Relaxed structures from a DFT study of the reaction GeH3* + H* → GeH2* + H2(g) (elimination from an adsorbed fragment; the group's H leaves with the other site's H) at neighbouring atoms of two dimers in one row (Ge-GeH3 and Ge-H) on otherwise H-covered Si(001)-2×1

They can include metastable forms and reference structures, such as a clean host or a free molecule. Learned potentials proposed many of the starting structures, and made any amorphous part.

A slab (Ge3H50Si110), relaxed in r2SCAN+rVV10 with the first 64 atoms held:
163
Lattice="15.3748 0 0 0 15.3748 0 0 0 30" pbc="T T F"
H 1.922 0.789 6
H 5.766 0.789 6
H 9.609 0.789 6
H 13.453 0.789 6
H 1.922 3.055 6
H 5.766 3.055 6
H 9.609 3.055 6
H 13.453 3.055 6
H 1.922 4.633 6
H 5.766 4.633 6
H 9.609 4.633 6
H 13.453 4.633 6
H 1.922 6.899 6
H 5.766 6.899 6
H 9.609 6.899 6
H 13.453 6.899 6
H 1.922 8.476 6
H 5.766 8.476 6
H 9.609 8.476 6
H 13.453 8.476 6
H 1.922 10.742 6
H 5.766 10.742 6
H 9.609 10.742 6
H 13.453 10.742 6
H 1.922 12.32 6
H 5.766 12.32 6
H 9.609 12.32 6
H 13.453 12.32 6
H 1.922 14.586 6
H 5.766 14.586 6
H 9.609 14.586 6
H 13.453 14.586 6
Si 1.922 1.922 6.968
Si 5.766 1.922 6.968
Si 9.609 1.922 6.968
Si 13.453 1.922 6.968
Si 1.922 5.766 6.968
Si 5.766 5.766 6.968
Si 9.609 5.766 6.968
Si 13.453 5.766 6.968
Si 1.922 9.609 6.968
Si 5.766 9.609 6.968
Si 9.609 9.609 6.968
Si 13.453 9.609 6.968
Si 1.922 13.453 6.968
Si 5.766 13.453 6.968
Si 9.609 13.453 6.968
Si 13.453 13.453 6.968
Si 0 1.922 8.327
Si 3.844 1.922 8.327
Si 7.687 1.922 8.327
Si 11.531 1.922 8.327
Si 0 5.766 8.327
Si 3.844 5.766 8.327
Si 7.687 5.766 8.327
Si 11.531 5.766 8.327
Si 0 9.609 8.327
Si 3.844 9.609 8.327
Si 7.687 9.609 8.327
Si 11.531 9.609 8.327
Si 0 13.453 8.327
Si 3.844 13.453 8.327
Si 7.687 13.453 8.327
Si 11.531 13.453 8.327
Si 3.875 0 9.683
Si 7.655 0 9.685
Si 11.565 0 9.683
Si 15.342 0 9.684
Si 3.876 3.844 9.683
Si 7.655 3.844 9.684
Si 11.565 3.843 9.682
Si 15.343 3.844 9.683
Si 3.876 7.687 9.684
Si 7.655 7.688 9.685
Si 11.562 7.687 9.685
Si 15.342 7.687 9.684
Si 3.877 11.531 9.684
Si 7.655 11.531 9.685
Si 11.563 11.532 9.684
Si 15.342 11.532 9.684
Si 1.922 0 10.958
Si 9.612 0 10.957
Si 1.922 3.844 10.958
Si 9.612 3.843 10.956
Si 1.922 7.687 10.959
Si 9.609 7.688 10.963
Si 1.922 11.531 10.958
Si 9.609 11.531 10.962
Si 5.764 0.001 11.123
Si 13.453 0.001 11.125
Si 5.764 3.843 11.124
Si 13.454 3.842 11.123
Si 5.765 7.686 11.127
Si 13.452 7.686 11.125
Si 5.766 11.531 11.127
Si 13.453 11.533 11.124
Si 1.921 1.922 12.274
Si 9.61 1.922 12.272
Si 1.921 5.765 12.275
Si 9.609 5.763 12.274
Si 1.92 9.609 12.274
Si 9.607 9.61 12.28
Si 1.921 13.453 12.274
Si 9.609 13.455 12.276
Si 5.763 1.922 12.526
Si 13.453 1.922 12.527
Si 5.762 5.763 12.528
Si 13.452 5.762 12.524
Si 5.76 9.608 12.529
Si 13.452 9.611 12.523
Si 5.762 13.456 12.526
Si 13.452 13.455 12.526
Si 0.108 1.922 13.767
Si 3.734 1.922 13.768
Si 7.796 1.922 13.762
Si 11.421 1.922 13.767
Si 7.795 5.741 13.759
Si 0.106 5.763 13.765
Si 3.732 5.765 13.771
Si 11.424 5.76 13.767
Si 0.106 9.61 13.764
Si 3.731 9.608 13.771
Si 7.791 9.606 13.761
Si 11.426 9.611 13.77
Si 0.108 13.453 13.767
Si 3.732 13.453 13.768
Si 7.793 13.479 13.761
Si 11.423 13.456 13.769
Si 0.717 0 14.986
Si 3.125 0 14.987
Si 8.403 0.012 14.987
Si 10.812 0.003 14.989
Si 0.716 3.843 14.988
Si 3.124 3.843 14.989
Si 8.402 3.833 14.986
Si 10.81 3.841 14.99
Si 0.708 7.687 14.983
Si 3.115 7.687 14.988
Ge 8.397 7.675 15.037
Si 10.845 7.684 14.989
Si 0.715 11.531 14.986
Si 3.123 11.531 14.988
Ge 8.397 11.542 15.023
Si 10.844 11.533 14.997
H 0.18 -0.001 16.38
H 3.66 0.001 16.381
H 7.863 0.009 16.379
H 11.348 0.004 16.382
H 0.179 3.843 16.381
H 3.659 3.843 16.383
H 7.861 3.831 16.378
H 11.347 3.841 16.383
H 0.172 7.686 16.377
H 3.634 7.687 16.387
H 11.387 7.683 16.381
H 0.178 11.53 16.38
H 3.658 11.532 16.382
H 11.39 11.533 16.386
H 7.841 11.546 16.455
H 6.019 7.672 17.273
Ge 7.545 7.669 17.294
H 8.027 6.423 18.031
H 8.032 8.905 18.044

A slab (Ge3H48Si110), relaxed in r2SCAN+rVV10 with the first 64 atoms held:
161
Lattice="15.3748 0 0 0 15.3748 0 0 0 30" pbc="T T F"
H 1.922 0.789 6
H 5.766 0.789 6
H 9.609 0.789 6
H 13.453 0.789 6
H 1.922 3.055 6
H 5.766 3.055 6
H 9.609 3.055 6
H 13.453 3.055 6
H 1.922 4.633 6
H 5.766 4.633 6
H 9.609 4.633 6
H 13.453 4.633 6
H 1.922 6.899 6
H 5.766 6.899 6
H 9.609 6.899 6
H 13.453 6.899 6
H 1.922 8.476 6
H 5.766 8.476 6
H 9.609 8.476 6
H 13.453 8.476 6
H 1.922 10.742 6
H 5.766 10.742 6
H 9.609 10.742 6
H 13.453 10.742 6
H 1.922 12.32 6
H 5.766 12.32 6
H 9.609 12.32 6
H 13.453 12.32 6
H 1.922 14.586 6
H 5.766 14.586 6
H 9.609 14.586 6
H 13.453 14.586 6
Si 1.922 1.922 6.968
Si 5.766 1.922 6.968
Si 9.609 1.922 6.968
Si 13.453 1.922 6.968
Si 1.922 5.766 6.968
Si 5.766 5.766 6.968
Si 9.609 5.766 6.968
Si 13.453 5.766 6.968
Si 1.922 9.609 6.968
Si 5.766 9.609 6.968
Si 9.609 9.609 6.968
Si 13.453 9.609 6.968
Si 1.922 13.453 6.968
Si 5.766 13.453 6.968
Si 9.609 13.453 6.968
Si 13.453 13.453 6.968
Si 0 1.922 8.327
Si 3.844 1.922 8.327
Si 7.687 1.922 8.327
Si 11.531 1.922 8.327
Si 0 5.766 8.327
Si 3.844 5.766 8.327
Si 7.687 5.766 8.327
Si 11.531 5.766 8.327
Si 0 9.609 8.327
Si 3.844 9.609 8.327
Si 7.687 9.609 8.327
Si 11.531 9.609 8.327
Si 0 13.453 8.327
Si 3.844 13.453 8.327
Si 7.687 13.453 8.327
Si 11.531 13.453 8.327
Si 15.334 -0.001 9.687
Si 3.877 3.846 9.69
Si 7.653 3.846 9.692
Si 11.546 3.85 9.699
Si 15.334 3.844 9.687
Si 3.873 7.68 9.676
Si 7.657 7.684 9.678
Si 11.584 7.673 9.669
Si 15.349 7.685 9.682
Si 3.873 11.538 9.676
Si 7.657 11.535 9.678
Si 11.584 11.545 9.668
Si 15.349 11.533 9.682
Si 3.877 15.372 9.69
Si 7.653 15.372 9.692
Si 11.546 15.368 9.699
Si 9.63 7.65 10.921
Si 9.63 11.568 10.921
Si 1.917 0.001 10.959
Si 1.917 3.843 10.959
Si 9.59 3.862 10.996
Si 1.926 7.687 10.959
Si 1.926 11.532 10.959
Si 9.59 15.357 10.996
Si 5.768 3.849 11.14
Si 13.443 3.846 11.133
Si 5.759 7.671 11.108
Si 13.463 7.68 11.12
Si 5.759 11.548 11.108
Si 13.463 11.538 11.12
Si 5.768 15.37 11.141
Si 13.443 15.373 11.133
Si 9.712 9.609 12.134
Si 1.915 1.922 12.276
Si 9.597 1.922 12.289
Si 1.913 5.765 12.275
Si 9.57 5.794 12.336
Si 1.944 9.609 12.275
Si 9.57 13.424 12.336
Si 1.913 13.453 12.275
Si 5.761 1.922 12.536
Si 13.441 1.922 12.535
Si 13.439 5.768 12.538
Si 5.753 9.609 12.458
Si 13.486 9.609 12.503
Si 13.439 13.45 12.538
Si 5.765 5.774 12.554
Si 5.765 13.444 12.553
Si 7.864 9.609 13.479
Si 11.453 9.609 13.71
Si 0.101 1.922 13.77
Si 3.726 1.922 13.771
Si 7.787 1.922 13.783
Si 11.41 1.922 13.782
Si 0.102 5.768 13.772
Si 3.723 5.764 13.768
Si 11.409 5.778 13.796
Si 0.127 9.609 13.759
Si 3.76 9.609 13.77
Si 11.408 13.441 13.796
Si 0.102 13.45 13.772
Si 3.723 13.454 13.768
Si 7.758 5.8 13.875
Si 7.758 13.419 13.874
Si 0.71 0 14.989
Si 3.118 0 14.99
Si 8.39 0.006 15.023
Si 0.71 3.844 14.989
Si 3.118 3.844 14.991
Si 8.391 3.838 15.024
Si 10.802 3.846 15.006
Si 0.724 7.691 14.986
Si 3.133 7.689 14.987
Si 10.836 7.735 14.977
Ge 8.389 7.865 15.025
Ge 8.39 11.353 15.024
Si 0.724 11.528 14.986
Si 3.133 11.529 14.987
Si 10.836 11.483 14.977
Si 10.802 15.373 15.006
H 0.175 0 16.383
H 3.654 -0.001 16.384
H 7.874 0.049 16.424
H 11.34 0.006 16.399
H 0.174 3.844 16.383
H 3.654 3.845 16.384
H 7.875 3.794 16.424
H 11.341 3.839 16.399
H 0.188 7.701 16.38
H 3.666 7.684 16.382
H 11.39 7.781 16.363
H 11.39 11.437 16.363
H 0.188 11.517 16.38
H 3.666 11.535 16.381
H 6.091 9.61 16.702
Ge 7.629 9.609 16.663
H 8.145 9.61 18.111
